Relaxed surfaces of EuIrP (P213)

Miller indices refer to the conventional cell with roughly a = 6.3 Å. A slab's termination, or an adsorbate's site, needn't be the most stable one. Unless it was free, the lattice is the bulk crystal's, which may come from another functional.

A (110) slab with C added as an adsorbate (CEu8Ir8P8, net moment 54.8 μB), relaxed in RPBE with the first 13 atoms held:
25
Lattice="6.3205 0 0 0 8.9385 0 0 0 24.0988" pbc="T T F"
Eu 3.992 6.583 6.664
Eu 2.301 1.317 7.513
P 4.206 3.761 7.479
Ir 0.522 7.491 7.63
P 5.274 0.088 8.075
Ir 5.735 2.282 8.29
Ir 2.576 4.425 8.956
P 2.145 6.654 8.98
Ir 3.731 8.198 9.572
Eu 5.682 5.426 9.667
P 1.034 2.918 9.777
Eu 0.727 8.896 10.697
Eu 3.888 2.277 10.901
P 4.199 8.222 11.83
Eu 2.49 5.757 11.905
Ir 0.563 3.02 12.015
P 5.194 4.501 12.56
Ir 5.742 6.721 12.637
Ir 2.587 8.865 13.294
P 2.111 2.128 13.454
P 1.065 7.378 14.094
Eu 5.52 0.825 14.244
Ir 3.801 3.56 14.158
Eu 0.71 4.511 14.994
C 4.896 3.232 15.523
